Relaxed crystal structures

Cs2PtI2Cl4 (I4/mmm), relaxed in r2SCAN+rVV10:
{"group": "I4/mmm", "cell": {"a": 7.892, "c": 9.341}, "sites": [["Cs", "4d", 0, 0.5, 0.25], ["Pt", "2a", 0, 0, 0], ["Cl", "8h", 0.2097, 0.2097, 0], ["I", "4e", 0, 0, 0.2882]]}

CsInI3 (R-3), relaxed in r2SCAN+rVV10:
{"group": "R-3", "cell": {"a": 8.662, "c": 20.638}, "sites": [["Cs", "6c", 0, 0, 0.2504], ["In", "3a", 0, 0, 0], ["In", "3b", 0, 0, 0.5], ["I", "18f", 0.1158, 0.318, 0.0817]]}
